Relaxed structures from a DFT study of CH3CH(CH3)CH2C(CH3)CH3 adsorbed on Ru(10-11)

They can include metastable forms and reference structures, such as a clean host or a free molecule. Learned potentials proposed many of the starting structures, and made any amorphous part.

A slab (C7H15Ru56), relaxed in rev-vdW-DF2 with the first 28 atoms held:
78
Lattice="9.7555 0 0 -4.8777 9.4871 0 0 0 25" pbc="T T F"
Ru 3.493 0 6
Ru 8.371 1.355 6
Ru 3.493 2.711 6
Ru -1.385 4.066 6
Ru 3.493 5.421 6
Ru -1.385 6.777 6
Ru 3.493 8.132 6
Ru 0.866 0 6.343
Ru 5.743 1.355 6.343
Ru 0.866 2.711 6.343
Ru 5.744 4.066 6.343
Ru 0.866 5.421 6.343
Ru 5.744 6.777 6.343
Ru 0.866 8.132 6.343
Ru 7.241 0 8.058
Ru 2.363 1.355 8.058
Ru 7.241 2.711 8.058
Ru 2.363 4.066 8.058
Ru -2.515 5.421 8.058
Ru 2.363 6.777 8.058
Ru -2.515 8.132 8.058
Ru 4.614 0 8.401
Ru -0.264 1.355 8.401
Ru 4.614 2.711 8.401
Ru -0.264 4.066 8.401
Ru 4.614 5.421 8.401
Ru -0.264 6.777 8.401
Ru 4.614 8.132 8.401
Ru 6.103 6.79 10.148
Ru 1.219 8.139 10.146
Ru 1.232 0.004 10.15
Ru 6.103 1.36 10.155
Ru 1.22 2.721 10.154
Ru 6.099 4.074 10.153
Ru 1.229 5.436 10.169
Ru 8.352 0.001 10.486
Ru 3.473 1.37 10.481
Ru 8.354 2.717 10.482
Ru 3.469 4.077 10.493
Ru -1.397 5.426 10.482
Ru 3.463 6.797 10.504
Ru -1.383 8.135 10.483
Ru 5.04 0.011 12.131
Ru 0.13 1.355 12.137
Ru 5.007 2.718 12.149
Ru 0.126 4.059 12.145
Ru 5.033 5.425 12.131
Ru 5.018 8.14 12.15
Ru 0.133 6.79 12.157
Ru 2.358 0.009 12.422
Ru 7.226 1.379 12.427
Ru 2.341 2.7 12.427
Ru 7.226 4.061 12.426
Ru -2.54 6.783 12.409
Ru 2.378 5.397 12.456
Ru 2.389 8.137 12.567
H -0.184 7.083 14.15
H 2.141 5.5 14.457
H 3.892 6.031 14.639
C 2.488 7.703 14.706
H 4.596 8.349 14.737
C 2.854 6.245 14.938
H -1.288 9.158 14.907
H 8.316 0.16 15.117
C 3.636 8.572 15.24
H 1.026 9.185 15.229
C -0.107 7.353 15.255
H -2.256 7.737 15.403
C 1.208 8.12 15.455
C -1.298 8.261 15.554
H 0.519 5.298 15.764
H -1.225 5.585 15.832
C -0.242 6.041 16.029
H 2.758 5.953 16.006
H 3.78 8.373 16.324
H 1.44 8.081 16.544
H -1.259 8.607 16.602
H -0.17 6.234 17.113

A slab (C7H15Ru56), relaxed in rev-vdW-DF2 with the first 28 atoms held:
78
Lattice="9.7555 0 0 -4.8777 9.4871 0 0 0 25" pbc="T T F"
Ru 3.493 0 6
Ru 8.371 1.355 6
Ru 3.493 2.711 6
Ru -1.385 4.066 6
Ru 3.493 5.421 6
Ru -1.385 6.777 6
Ru 3.493 8.132 6
Ru 0.866 0 6.343
Ru 5.743 1.355 6.343
Ru 0.866 2.711 6.343
Ru 5.744 4.066 6.343
Ru 0.866 5.421 6.343
Ru 5.744 6.777 6.343
Ru 0.866 8.132 6.343
Ru 7.241 0 8.058
Ru 2.363 1.355 8.058
Ru 7.241 2.711 8.058
Ru 2.363 4.066 8.058
Ru -2.515 5.421 8.058
Ru 2.363 6.777 8.058
Ru -2.515 8.132 8.058
Ru 4.614 0 8.401
Ru -0.264 1.355 8.401
Ru 4.614 2.711 8.401
Ru -0.264 4.066 8.401
Ru 4.614 5.421 8.401
Ru -0.264 6.777 8.401
Ru 4.614 8.132 8.401
Ru 1.222 5.432 10.146
Ru 6.1 6.795 10.147
Ru 1.236 8.143 10.148
Ru 1.247 0.012 10.174
Ru 6.1 1.357 10.153
Ru 1.224 2.716 10.153
Ru 6.097 4.071 10.151
Ru 8.383 0.006 10.487
Ru 3.464 1.359 10.504
Ru -1.396 2.725 10.476
Ru 3.468 4.066 10.492
Ru -1.405 5.429 10.485
Ru 3.476 6.779 10.481
Ru -1.397 8.125 10.462
Ru 5.033 0.002 12.129
Ru 0.109 1.372 12.136
Ru 5.031 2.707 12.136
Ru 0.119 4.094 12.139
Ru 5.011 5.426 12.144
Ru 0.132 6.789 12.137
Ru 5.021 8.133 12.148
Ru 7.228 1.361 12.423
Ru 2.36 2.772 12.445
Ru 7.225 4.075 12.425
Ru 2.341 5.456 12.418
Ru -2.539 6.753 12.422
Ru 2.359 8.136 12.427
Ru 2.367 0.041 12.662
H -1.522 8.536 13.82
H 1.831 2.829 14.325
C 1.988 0.686 14.709
H 3.539 2.193 14.659
H -0.142 1.117 14.858
C 2.473 2.102 14.941
C -1.882 9.105 14.874
H 5.139 8.876 14.991
H -0.896 9.432 15.229
C 0.602 0.401 15.255
H -2.24 8.216 15.413
H 2.194 4.763 15.597
H 3.839 4.244 16.031
C 2.778 4.174 16.324
H 0.588 0.491 16.358
C 2.318 2.716 16.357
H 1.247 2.695 16.627
H 4.18 1.9 17.134
H 2.665 4.644 17.312
H 2.766 0.864 17.449
C 3.107 1.908 17.388
H 3.003 2.354 18.389

A slab (C7H15Ru56), relaxed in rev-vdW-DF2 with the first 28 atoms held:
78
Lattice="9.7555 0 0 -4.8777 9.4871 0 0 0 25" pbc="T T F"
Ru 3.493 0 6
Ru 8.371 1.355 6
Ru 3.493 2.711 6
Ru -1.385 4.066 6
Ru 3.493 5.421 6
Ru -1.385 6.777 6
Ru 3.493 8.132 6
Ru 0.866 0 6.343
Ru 5.743 1.355 6.343
Ru 0.866 2.711 6.343
Ru 5.744 4.066 6.343
Ru 0.866 5.421 6.343
Ru 5.744 6.777 6.343
Ru 0.866 8.132 6.343
Ru 7.241 0 8.058
Ru 2.363 1.355 8.058
Ru 7.241 2.711 8.058
Ru 2.363 4.066 8.058
Ru -2.515 5.421 8.058
Ru 2.363 6.777 8.058
Ru -2.515 8.132 8.058
Ru 4.614 0 8.401
Ru -0.264 1.355 8.401
Ru 4.614 2.711 8.401
Ru -0.264 4.066 8.401
Ru 4.614 5.421 8.401
Ru -0.264 6.777 8.401
Ru 4.614 8.132 8.401
Ru 6.083 1.363 10.12
Ru 1.226 0.015 10.163
Ru 1.224 2.71 10.159
Ru 6.101 4.069 10.157
Ru 1.222 5.432 10.153
Ru 6.099 6.784 10.154
Ru 1.235 8.145 10.163
Ru 8.344 0.023 10.508
Ru 3.49 1.364 10.484
Ru 8.349 2.701 10.501
Ru 3.472 4.074 10.484
Ru -1.404 5.422 10.482
Ru 3.471 6.786 10.493
Ru -1.402 8.133 10.476
Ru 5.019 0.002 12.123
Ru 0.138 4.077 12.138
Ru 5.007 5.428 12.146
Ru 0.127 6.779 12.141
Ru 5.035 8.127 12.134
Ru 0.147 1.358 12.185
Ru 5.04 2.71 12.158
Ru 2.374 0.002 12.424
Ru 2.361 2.727 12.418
Ru 7.236 4.1 12.426
Ru 2.343 5.421 12.43
Ru -2.527 6.774 12.428
Ru 7.252 1.364 12.528
Ru 2.37 8.124 12.459
H 4.938 2.392 14.214
H -0.055 0.855 14.299
H 3.153 8.465 14.449
C 7.526 1.107 14.655
H -0.553 2.527 14.794
H 4.497 0.115 14.924
C 8.989 1.458 14.932
H 1.41 8.767 14.887
C 2.438 9.126 15.021
C 5.138 2.18 15.312
H 7.065 3.097 15.302
C 6.659 2.082 15.478
C 4.344 0.924 15.657
H 3.264 1.142 15.661
H 5.121 4.317 15.757
H 3.529 3.53 15.886
H -0.473 1.183 15.97
C 4.606 3.395 16.07
H 2.714 8.921 16.079
H 6.854 1.867 16.555
H 4.621 0.542 16.654
H 4.753 3.269 17.156

A slab (C7H15Ru56), relaxed in rev-vdW-DF2 with the first 28 atoms held:
78
Lattice="9.7555 0 0 -4.8777 9.4871 0 0 0 25" pbc="T T F"
Ru 3.493 0 6
Ru 8.371 1.355 6
Ru 3.493 2.711 6
Ru -1.385 4.066 6
Ru 3.493 5.421 6
Ru -1.385 6.777 6
Ru 3.493 8.132 6
Ru 0.866 0 6.343
Ru 5.743 1.355 6.343
Ru 0.866 2.711 6.343
Ru 5.744 4.066 6.343
Ru 0.866 5.421 6.343
Ru 5.744 6.777 6.343
Ru 0.866 8.132 6.343
Ru 7.241 0 8.058
Ru 2.363 1.355 8.058
Ru 7.241 2.711 8.058
Ru 2.363 4.066 8.058
Ru -2.515 5.421 8.058
Ru 2.363 6.777 8.058
Ru -2.515 8.132 8.058
Ru 4.614 0 8.401
Ru -0.264 1.355 8.401
Ru 4.614 2.711 8.401
Ru -0.264 4.066 8.401
Ru 4.614 5.421 8.401
Ru -0.264 6.777 8.401
Ru 4.614 8.132 8.401
Ru 1.238 0.002 10.148
Ru 1.224 2.716 10.146
Ru 6.096 4.074 10.15
Ru 6.112 1.349 10.158
Ru 1.228 5.431 10.153
Ru 6.104 6.788 10.151
Ru 1.25 8.139 10.175
Ru 8.359 0.015 10.465
Ru 3.482 1.366 10.476
Ru 8.347 2.714 10.488
Ru 3.471 4.075 10.491
Ru -1.398 5.417 10.476
Ru 3.469 6.782 10.498
Ru -1.375 8.133 10.483
Ru 5.01 0.009 12.148
Ru 0.152 1.354 12.127
Ru 5.01 2.719 12.143
Ru 0.123 4.058 12.135
Ru 5.021 5.433 12.139
Ru 0.11 6.772 12.134
Ru 5.036 8.143 12.128
Ru 2.367 0.01 12.425
Ru 2.345 2.7 12.419
Ru 7.218 4.083 12.418
Ru 2.362 5.379 12.447
Ru -2.525 6.779 12.425
Ru 7.228 1.387 12.453
Ru 2.344 8.106 12.656
H 3.609 8.75 13.83
H 8.086 1.647 14.396
H 2.913 5.558 14.456
C 1.881 7.515 14.69
H 1.114 5.465 14.815
C 3.153 8.275 14.881
H 6.421 1.156 14.976
C 2.038 6.034 14.995
H -0.249 7.407 15.029
H 0.352 9.068 15.031
H 3.978 7.579 15.102
H 0.4 0.538 15.271
C 7.472 1.279 15.268
C 0.603 8.04 15.323
C 8.114 0.009 15.821
H 7.521 2.108 15.991
H 2.314 5.872 16.059
C 9.579 0.279 16.177
H 0.679 8.002 16.43
H 5.175 8.886 16.637
H 2.693 9.21 16.742
H -0.094 1.121 16.881

A slab (C7H15Ru56), relaxed in rev-vdW-DF2 with the first 28 atoms held:
78
Lattice="9.7555 0 0 -4.8777 9.4871 0 0 0 25" pbc="T T F"
Ru 3.493 0 6
Ru 8.371 1.355 6
Ru 3.493 2.711 6
Ru -1.385 4.066 6
Ru 3.493 5.421 6
Ru -1.385 6.777 6
Ru 3.493 8.132 6
Ru 0.866 0 6.343
Ru 5.743 1.355 6.343
Ru 0.866 2.711 6.343
Ru 5.744 4.066 6.343
Ru 0.866 5.421 6.343
Ru 5.744 6.777 6.343
Ru 0.866 8.132 6.343
Ru 7.241 0 8.058
Ru 2.363 1.355 8.058
Ru 7.241 2.711 8.058
Ru 2.363 4.066 8.058
Ru -2.515 5.421 8.058
Ru 2.363 6.777 8.058
Ru -2.515 8.132 8.058
Ru 4.614 0 8.401
Ru -0.264 1.355 8.401
Ru 4.614 2.711 8.401
Ru -0.264 4.066 8.401
Ru 4.614 5.421 8.401
Ru -0.264 6.777 8.401
Ru 4.614 8.132 8.401
Ru 1.228 2.723 10.146
Ru 1.23 5.427 10.147
Ru 1.222 0.009 10.153
Ru 6.106 1.366 10.163
Ru 6.1 4.075 10.161
Ru 6.104 6.783 10.154
Ru 1.222 8.141 10.154
Ru 8.348 0.009 10.494
Ru 3.484 1.36 10.486
Ru 8.344 2.725 10.492
Ru 3.491 4.071 10.487
Ru -1.406 5.424 10.481
Ru 3.481 6.788 10.485
Ru -1.405 8.139 10.488
Ru 0.147 1.368 12.135
Ru 0.137 4.074 12.146
Ru 5.01 5.437 12.146
Ru 0.136 6.772 12.136
Ru 0.126 9.478 12.145
Ru 4.997 2.709 12.152
Ru 5.006 8.149 12.151
Ru 2.344 0.008 12.426
Ru 2.34 2.721 12.421
Ru 2.348 5.429 12.423
Ru -2.527 6.796 12.434
Ru 2.345 8.123 12.429
Ru 7.246 1.341 12.454
Ru 7.269 4.06 12.529
H 6.872 1.522 14.425
H -2.468 6.506 14.428
H 4.926 3.041 14.535
C 6.995 3.741 14.663
H 8.548 2.183 14.821
H 5.061 4.805 14.752
C 7.469 2.322 14.974
C 5.52 3.842 15.034
H -0.036 6.723 14.991
H -0.813 4.526 15.115
C -1.849 4.699 15.458
C -2.108 6.215 15.465
C -0.811 6.974 15.736
H -0.969 8.062 15.706
H 7.239 2.042 16.025
H 5.368 3.698 16.125
H 5.579 6.211 16.225
C -3.205 6.679 16.423
H -3.338 7.769 16.35
H -1.871 4.368 16.522
H -0.421 6.708 16.733
H -2.917 6.442 17.461
